Relaxed structures from a DFT study of the aqueous equilibrium [Cu(C3H4N2)(OH)] + C3H3N2⁻ ⇌ [Cu(C3H3N2)2]⁻ + H2O; ligand, in any protonation state: imidazole

They can include metastable forms and fragments. Learned potentials proposed many of the starting structures.

A dissolved species (6 C, 1 Cu, 6 H and 4 N atoms, charge -1, singlet), relaxed in B3LYP-D4 in a continuum of water:
17
pbc="F F F"
Cu 0.026 -0.074 0
C -2.752 -0.6 -2.925
C -2.377 -0.12 -1.684
N -1.05 -0.452 -1.493
C -0.692 -1.114 -2.624
N -1.679 -1.229 -3.515
H -3.722 -0.527 -3.418
H -2.949 0.426 -0.935
H 0.315 -1.509 -2.773
C 2.574 1.2 2.904
C 2.036 1.307 1.636
N 1.099 0.301 1.495
C 1.119 -0.361 2.681
N 1.988 0.14 3.562
H 3.34 1.819 3.373
H 2.248 2.014 0.835
H 0.477 -1.22 2.88

A dissolved species with 12 outer waters (6 C, 1 Cu, 30 H, 4 N and 12 O atoms, charge -1, singlet), relaxed in B3LYP-D4 in a continuum of water:
53
pbc="F F F"
Cu 0.147 1.629 1.357
C -2.816 1.236 -1.407
C -2.357 1.652 -0.173
N -1.017 1.318 -0.088
C -0.726 0.717 -1.26
N -1.777 0.641 -2.089
H -3.813 1.321 -1.836
H -2.877 2.161 0.636
H 0.262 0.326 -1.501
C 3.138 2.229 4.049
C 2.694 1.951 2.77
N 1.313 1.947 2.797
C 0.983 2.218 4.082
N 2.046 2.398 4.871
H 4.159 2.319 4.419
H 3.254 1.764 1.856
H -0.048 2.275 4.43
O -3.048 -2.893 -4.816
H -2.141 -2.772 -5.165
H -2.936 -2.683 -3.859
O -0.543 2.791 -5.719
H -1.189 3.462 -5.457
H -0.917 1.939 -5.382
O 2.136 2.063 7.52
H 2.821 2.643 7.885
H 2.101 2.276 6.525
O -4.031 -0.455 -5.615
H -4.185 -0.461 -6.571
H -3.768 -1.383 -5.389
O 2.884 -0.546 7.259
H 3.764 -0.658 7.651
H 2.654 0.408 7.414
O -1.505 0.398 -4.79
H -1.618 0.469 -3.791
H -2.409 0.202 -5.133
O 3.006 -0.961 4.533
H 3.061 -0.072 4.137
H 2.963 -0.795 5.507
O -2.384 -2.172 -2.204
H -1.487 -2.576 -2.287
H -2.207 -1.207 -2.3
O 0.163 -3.086 -2.781
H 0.252 -4.047 -2.863
H 0.075 -2.755 -3.708
O 5.327 -2.315 3.93
H 4.511 -1.807 4.164
H 6.045 -1.841 4.374
O -3.136 -1.621 0.453
H -3.135 -0.651 0.384
H -2.87 -1.912 -0.448
O -0.373 -2.019 -5.258
H 0.257 -1.975 -5.993
H -0.702 -1.09 -5.119
